Relaxed structures: Fm-3m LiBr(100) on Pm-3m LaAlO3(100)

4 cells of LiBr(100) on 4 of LaAlO3(100), with [01-1] along [010]; the film is strained by −1.9% and −1.9% in the plane and +1.5% along its normal. The learned potential PET-MAD placed the film on the substrate, for up to three pairs of terminations. DFT then relaxed up to 6 Å on each side of the interface, with the rest of the substrate held and the rest of the film rigid, and the same atoms of each slab alone.

The interface (20 Al, 28 Br, 20 La, 28 Li and 60 O atoms), relaxed in r2SCAN+rVV10:
156
Lattice="7.5497 0 0 0 7.5497 0 0 0 50.4" pbc="T T F"
Al 5.663 1.917 6.937
O 0.111 2.016 6.883
O 3.663 2.019 6.882
O 0.109 5.532 6.883
O 3.662 5.53 6.883
Al 5.663 5.633 6.937
O 5.662 7.549 6.895
Al 1.887 1.713 7.043
O 5.663 3.774 6.984
Al 1.886 5.838 7.043
O 1.888 0 7.173
La 3.849 0.001 8.764
La 7.475 0.002 8.763
O 5.661 1.831 8.78
O 1.887 2.134 8.787
La 3.841 3.777 8.758
La 7.483 3.776 8.758
O 1.887 5.41 8.786
O 5.661 5.715 8.78
O 5.661 3.774 10.637
O 1.886 7.548 10.552
Al 1.888 1.913 10.67
O 3.782 1.868 10.668
Al 5.662 1.879 10.688
O 7.543 1.874 10.668
Al 1.888 5.634 10.67
O 3.781 5.678 10.667
Al 5.662 5.668 10.688
O 7.543 5.672 10.667
O 5.666 7.549 10.697
O 1.892 3.774 10.804
La 0 0 12.55
La 3.775 0 12.55
O 1.887 1.887 12.55
O 5.662 1.887 12.55
La 0 3.775 12.55
La 3.775 3.775 12.55
O 1.887 5.662 12.55
O 5.662 5.662 12.55
O 1.887 0 14.438
O 5.662 0 14.438
O 0 1.887 14.438
Al 1.887 1.887 14.438
O 3.775 1.887 14.438
Al 5.662 1.887 14.438
O 1.887 3.775 14.438
O 5.662 3.775 14.438
O 0 5.662 14.438
Al 1.887 5.662 14.438
O 3.775 5.662 14.438
Al 5.662 5.662 14.438
La 0 0 16.325
La 3.775 0 16.325
O 1.887 1.887 16.325
O 5.662 1.887 16.325
La 0 3.775 16.325
La 3.775 3.775 16.325
O 1.887 5.662 16.325
O 5.662 5.662 16.325
O 1.887 0 18.213
O 5.662 0 18.213
O 0 1.887 18.213
Al 1.887 1.887 18.213
O 3.775 1.887 18.213
Al 5.662 1.887 18.213
O 1.887 3.775 18.213
O 5.662 3.775 18.213
O 0 5.662 18.213
Al 1.887 5.662 18.213
O 3.775 5.662 18.213
Al 5.662 5.662 18.213
La 3.795 0.005 20.089
La 7.528 0.005 20.086
O 5.668 1.838 20.114
O 1.883 2.01 20.111
La 3.775 3.769 20.103
La 7.547 3.769 20.102
O 1.891 5.539 20.109
O 5.662 5.709 20.102
O 1.872 0.006 21.733
O 5.647 3.772 21.89
O 0.013 1.893 22.044
Al 1.889 1.854 22.009
O 3.763 1.861 22.023
O 0.004 5.648 21.995
Al 5.664 5.627 22.01
Al 1.889 5.691 21.985
O 3.774 5.679 22
Al 5.662 1.918 22.053
O 5.678 7.545 22.051
O 1.905 3.763 22.22
O 1.882 6.03 23.826
La 0.011 7.51 23.789
La 3.777 7.511 23.793
O 1.897 1.455 23.931
O 5.646 1.961 23.937
La 0.055 3.826 23.938
La 3.742 3.816 23.939
O 5.668 5.584 23.912
O 1.894 3.756 25.25
Li 1.894 2.017 25.701
Br 3.901 5.933 26.812
Br 7.434 5.93 26.815
Li 1.895 4.467 26.901
Br 3.947 2.033 26.971
Br 7.382 2.03 26.957
Li 5.667 4.05 27.308
Li 5.667 0.175 27.363
Br 1.891 4.012 29.647
Li 0.069 2.074 29.717
Li 3.713 2.074 29.713
Br 1.891 0.213 29.794
Br 5.667 4.001 29.805
Li 0.061 5.918 29.774
Li 3.722 5.918 29.777
Br 5.667 0.201 29.855
Li 1.892 0.212 32.531
Li 5.667 0.212 32.531
Br 0.004 2.099 32.531
Br 3.779 2.099 32.531
Li 1.892 3.987 32.531
Li 5.667 3.987 32.531
Br 0.004 5.874 32.531
Br 3.779 5.874 32.531
Br 1.892 0.212 35.294
Br 5.667 0.212 35.294
Li 0.004 2.099 35.294
Li 3.779 2.099 35.294
Br 1.892 3.987 35.294
Br 5.667 3.987 35.294
Li 0.004 5.874 35.294
Li 3.779 5.874 35.294
Li 1.892 0.212 38.056
Li 5.667 0.212 38.056
Br 0.004 2.099 38.056
Br 3.779 2.099 38.056
Li 1.892 3.987 38.056
Li 5.667 3.987 38.056
Br 0.004 5.874 38.056
Br 3.779 5.874 38.056
Br 1.898 0.209 40.77
Br 5.673 0.209 40.77
Br 1.898 3.984 40.77
Br 5.673 3.984 40.77
Li 0.017 2.105 40.863
Li 3.792 2.105 40.863
Li 0.017 5.88 40.863
Li 3.792 5.88 40.863
Li 1.89 0.212 43.343
Li 5.665 0.212 43.343
Li 1.89 3.987 43.343
Li 5.665 3.987 43.343
Br 0.002 2.095 43.594
Br 3.777 2.095 43.594
Br 0.002 5.87 43.594
Br 3.777 5.87 43.594

The strained slab of Fm-3m LiBr(100) alone (28 Br and 28 Li atoms), relaxed in r2SCAN+rVV10:
56
Lattice="7.5497 0 0 0 7.5497 0 0 0 30.24" pbc="T T F"
Br 0.007 2.073 6.814
Br 3.781 2.078 6.814
Br 0.001 5.85 6.812
Br 3.774 5.85 6.812
Li 1.893 0.189 7.074
Li 5.665 0.188 7.066
Li 1.891 3.964 7.078
Li 5.662 3.963 7.069
Li 0.003 2.077 9.533
Li 3.78 2.088 9.543
Li 3.778 5.858 9.54
Li 7.548 5.859 9.528
Br 1.894 0.188 9.647
Br 5.67 0.191 9.649
Br 1.889 3.963 9.647
Br 5.666 3.967 9.646
Li 1.892 0.192 12.365
Li 5.667 0.192 12.365
Br 0.004 2.079 12.365
Br 3.779 2.079 12.365
Li 1.892 3.967 12.365
Li 5.667 3.967 12.365
Br 0.004 5.854 12.365
Br 3.779 5.854 12.365
Br 1.892 0.192 15.128
Br 5.667 0.192 15.128
Li 0.004 2.079 15.128
Li 3.779 2.079 15.128
Br 1.892 3.967 15.128
Br 5.667 3.967 15.128
Li 0.004 5.854 15.128
Li 3.779 5.854 15.128
Li 1.892 0.192 17.89
Li 5.667 0.192 17.89
Br 0.004 2.079 17.89
Br 3.779 2.079 17.89
Li 1.892 3.967 17.89
Li 5.667 3.967 17.89
Br 0.004 5.854 17.89
Br 3.779 5.854 17.89
Br 1.898 0.189 20.604
Br 5.673 0.189 20.604
Br 1.898 3.964 20.604
Br 5.673 3.964 20.604
Li 0.017 2.085 20.697
Li 3.792 2.085 20.697
Li 0.017 5.86 20.697
Li 3.792 5.86 20.697
Li 1.89 0.192 23.177
Li 5.665 0.192 23.177
Li 1.89 3.967 23.177
Li 5.665 3.967 23.177
Br 0.002 2.075 23.428
Br 3.777 2.075 23.428
Br 0.002 5.85 23.428
Br 3.777 5.85 23.428

The interface (20 Al, 28 Br, 20 La, 28 Li and 60 O atoms), relaxed in r2SCAN+rVV10:
156
Lattice="7.5497 0 0 0 7.5497 0 0 0 51.2" pbc="T T F"
O 5.663 3.775 6.788
O 1.887 1.883 8.094
La 3.934 3.773 8.082
La 7.397 3.777 8.08
O 1.878 5.673 8.094
O 5.656 1.515 8.242
O 5.662 6.032 8.244
La 3.807 -0.001 8.361
La 7.521 7.549 8.362
O 5.663 3.773 9.873
Al 1.887 1.929 10.025
Al 1.886 5.62 10.025
O 1.889 0 10.06
O 0 1.873 10.075
O 3.774 1.874 10.078
Al 5.662 1.863 10.104
O 0 5.674 10.079
O 3.774 5.673 10.075
Al 5.662 5.685 10.104
O 1.887 3.775 10.159
O 5.662 7.548 10.366
La 0.033 0.003 11.997
La 3.739 0.002 11.996
O 1.886 1.855 11.974
O 5.664 2.01 11.975
La 0.015 3.777 11.966
La 3.756 3.777 11.965
O 5.661 5.537 11.975
O 1.888 5.694 11.974
O 1.887 0 13.862
O 5.662 0 13.862
O 0 1.887 13.862
Al 1.887 1.887 13.862
O 3.775 1.887 13.862
Al 5.662 1.887 13.862
O 1.887 3.775 13.862
O 5.662 3.775 13.862
O 0 5.662 13.862
Al 1.887 5.662 13.862
O 3.775 5.662 13.862
Al 5.662 5.662 13.862
La 0 0 15.75
La 3.775 0 15.75
O 1.887 1.887 15.75
O 5.662 1.887 15.75
La 0 3.775 15.75
La 3.775 3.775 15.75
O 1.887 5.662 15.75
O 5.662 5.662 15.75
O 1.887 0 17.637
O 5.662 0 17.637
O 0 1.887 17.637
Al 1.887 1.887 17.637
O 3.775 1.887 17.637
Al 5.662 1.887 17.637
O 1.887 3.775 17.637
O 5.662 3.775 17.637
O 0 5.662 17.637
Al 1.887 5.662 17.637
O 3.775 5.662 17.637
Al 5.662 5.662 17.637
La 0 0 19.525
La 3.775 0 19.525
O 1.887 1.887 19.525
O 5.662 1.887 19.525
La 0 3.775 19.525
La 3.775 3.775 19.525
O 1.887 5.662 19.525
O 5.662 5.662 19.525
O 5.655 3.776 21.311
O 0.002 1.873 21.411
Al 1.888 1.878 21.399
O 3.774 1.858 21.411
Al 5.663 1.909 21.425
O 1.894 3.775 21.409
Al 5.663 5.644 21.429
O 0.005 5.675 21.412
Al 1.888 5.67 21.402
O 3.772 5.689 21.413
O 1.881 7.548 21.403
O 5.67 0.002 21.524
La 0.051 0.005 23.318
La 3.724 0.005 23.317
O 1.888 1.876 23.297
O 5.663 2.114 23.336
La 0.051 3.776 23.278
La 3.726 3.775 23.278
O 5.663 5.452 23.334
O 1.888 5.665 23.314
O 5.66 0.001 24.918
O 1.89 7.537 25.081
Al 5.662 1.719 25.164
Al 1.887 1.878 25.177
O 3.858 2.083 25.158
O 7.467 2.079 25.157
O 1.886 3.769 25.213
O 3.891 5.4 25.205
O 7.434 5.404 25.205
Al 1.888 5.654 25.2
Al 5.662 5.834 25.174
Li 0.288 3.759 26.435
Li 3.488 3.756 26.43
Br 5.665 2.113 27.686
Br 1.889 1.895 27.814
Br 1.888 5.715 27.811
Br 5.663 5.856 27.78
Li 0.019 0.064 27.991
Li 3.757 0.063 27.991
Br 3.784 0.112 30.602
Br 7.544 0.112 30.602
Li 1.888 2.069 30.688
Li 5.663 2.072 30.724
Br 3.779 3.877 30.667
Br 7.548 3.877 30.667
Li 1.887 5.687 30.683
Li 5.663 5.693 30.661
Li 0.002 0.109 33.394
Li 3.776 0.109 33.394
Br 1.889 1.996 33.394
Br 5.664 1.996 33.394
Li 0.002 3.884 33.394
Li 3.776 3.884 33.394
Br 1.889 5.771 33.394
Br 5.664 5.771 33.394
Br 0.002 0.109 36.157
Br 3.776 0.109 36.157
Li 1.889 1.996 36.157
Li 5.664 1.996 36.157
Br 0.002 3.884 36.157
Br 3.776 3.884 36.157
Li 1.889 5.771 36.157
Li 5.664 5.771 36.157
Li 0.002 0.109 38.919
Li 3.776 0.109 38.919
Br 1.889 1.996 38.919
Br 5.664 1.996 38.919
Li 0.002 3.884 38.919
Li 3.776 3.884 38.919
Br 1.889 5.771 38.919
Br 5.664 5.771 38.919
Br 0.007 0.106 41.633
Br 3.782 0.106 41.633
Br 0.007 3.881 41.633
Br 3.782 3.881 41.633
Li 1.902 2.002 41.726
Li 5.677 2.002 41.726
Li 1.902 5.777 41.726
Li 5.677 5.777 41.726
Li 0 0.109 44.206
Li 3.775 0.109 44.206
Li 0 3.884 44.206
Li 3.775 3.884 44.206
Br 1.887 1.992 44.457
Br 5.662 1.992 44.457
Br 1.887 5.767 44.457
Br 5.662 5.767 44.457

The interface (20 Al, 28 Br, 20 La, 28 Li and 60 O atoms), relaxed in r2SCAN+rVV10:
156
Lattice="7.5497 0 0 0 7.5497 0 0 0 51.84" pbc="T T F"
O 5.934 1.886 6.771
O 5.935 5.662 6.772
La 7.214 0.001 6.982
La 7.213 3.775 6.982
O 1.81 0 8.463
O 1.813 3.774 8.464
O 0.097 1.887 8.618
Al 5.506 1.888 8.615
O 0.097 5.66 8.617
Al 5.505 5.664 8.614
O 5.719 0 8.756
Al 1.943 1.887 8.801
O 5.716 3.775 8.755
Al 1.943 5.662 8.8
O 3.734 1.888 8.856
O 3.733 5.665 8.855
La 3.81 0.002 10.546
La 3.811 3.779 10.545
La 7.515 0.005 10.58
O 1.842 1.884 10.602
O 5.708 1.887 10.568
La 7.513 3.778 10.58
O 1.843 5.661 10.601
O 5.706 5.66 10.568
O 1.887 0 12.466
O 5.662 0 12.466
O 0 1.887 12.466
Al 1.887 1.887 12.466
O 3.775 1.887 12.466
Al 5.662 1.887 12.466
O 1.887 3.775 12.466
O 5.662 3.775 12.466
O 0 5.662 12.466
Al 1.887 5.662 12.466
O 3.775 5.662 12.466
Al 5.662 5.662 12.466
La 0 0 14.353
La 3.775 0 14.353
O 1.887 1.887 14.353
O 5.662 1.887 14.353
La 0 3.775 14.353
La 3.775 3.775 14.353
O 1.887 5.662 14.353
O 5.662 5.662 14.353
O 1.887 0 16.241
O 5.662 0 16.241
O 0 1.887 16.241
Al 1.887 1.887 16.241
O 3.775 1.887 16.241
Al 5.662 1.887 16.241
O 1.887 3.775 16.241
O 5.662 3.775 16.241
O 0 5.662 16.241
Al 1.887 5.662 16.241
O 3.775 5.662 16.241
Al 5.662 5.662 16.241
La 0 0 18.128
La 3.775 0 18.128
O 1.887 1.887 18.128
O 5.662 1.887 18.128
La 0 3.775 18.128
La 3.775 3.775 18.128
O 1.887 5.662 18.128
O 5.662 5.662 18.128
O 1.859 0 20.032
O 5.692 0 20.008
O 0.005 1.914 20.042
Al 1.885 1.887 20.021
O 3.768 1.861 19.996
Al 5.665 1.888 20.005
O 1.909 3.774 20.031
O 5.639 3.775 20.003
O 0.005 5.636 20.044
Al 1.885 5.662 20.021
O 3.768 5.688 19.995
Al 5.665 5.662 20.005
La 3.747 0.001 21.884
O 1.947 1.888 21.933
O 5.6 1.89 21.873
La 3.748 3.776 21.884
O 1.95 5.662 21.933
O 5.596 5.659 21.873
La 0.03 0 21.952
La 0.033 3.775 21.952
O 1.966 0 23.725
Al 5.713 1.888 23.668
O 7.506 1.883 23.681
O 1.96 3.775 23.727
Al 5.712 5.662 23.669
O 7.505 5.666 23.674
O 5.574 0 23.899
Al 1.752 1.887 23.866
O 5.581 3.775 23.906
Al 1.749 5.663 23.868
O 3.885 1.89 23.963
O 3.885 5.659 23.967
La 3.532 0 25.515
La 3.533 3.774 25.515
O 2.054 1.887 25.71
O 2.053 5.663 25.712
Li 0.59 1.876 26.763
Li 0.626 5.65 26.814
Br 6.338 3.753 27.502
Br 6.339 7.526 27.494
Br 2.883 0.015 28.597
Br 2.881 3.792 28.596
Li 4.696 1.902 28.766
Li 4.698 5.674 28.766
Li 2.844 0.013 31.23
Li 2.843 3.789 31.231
Br 4.897 1.899 31.29
Br 4.897 5.673 31.29
Br 1.025 1.9 31.353
Br 1.024 5.675 31.352
Li 6.802 0.013 31.492
Li 6.802 3.787 31.491
Br 2.939 0.012 34.099
Br 6.713 0.012 34.099
Li 1.051 1.9 34.099
Li 4.826 1.9 34.099
Br 2.939 3.787 34.099
Br 6.713 3.787 34.099
Li 1.051 5.675 34.099
Li 4.826 5.675 34.099
Li 2.939 0.012 36.861
Li 6.713 0.012 36.861
Br 1.051 1.9 36.861
Br 4.826 1.9 36.861
Li 2.939 3.787 36.861
Li 6.713 3.787 36.861
Br 1.051 5.675 36.861
Br 4.826 5.675 36.861
Br 2.939 0.012 39.624
Br 6.713 0.012 39.624
Li 1.051 1.9 39.624
Li 4.826 1.9 39.624
Br 2.939 3.787 39.624
Br 6.713 3.787 39.624
Li 1.051 5.675 39.624
Li 4.826 5.675 39.624
Br 1.057 1.897 42.337
Br 4.832 1.897 42.337
Br 1.057 5.672 42.337
Br 4.832 5.672 42.337
Li 2.951 0.018 42.43
Li 6.726 0.018 42.43
Li 2.951 3.792 42.43
Li 6.726 3.792 42.43
Li 1.049 1.9 44.91
Li 4.824 1.9 44.91
Li 1.049 5.675 44.91
Li 4.824 5.675 44.91
Br 2.936 0.008 45.161
Br 6.711 0.008 45.161
Br 2.936 3.783 45.161
Br 6.711 3.783 45.161
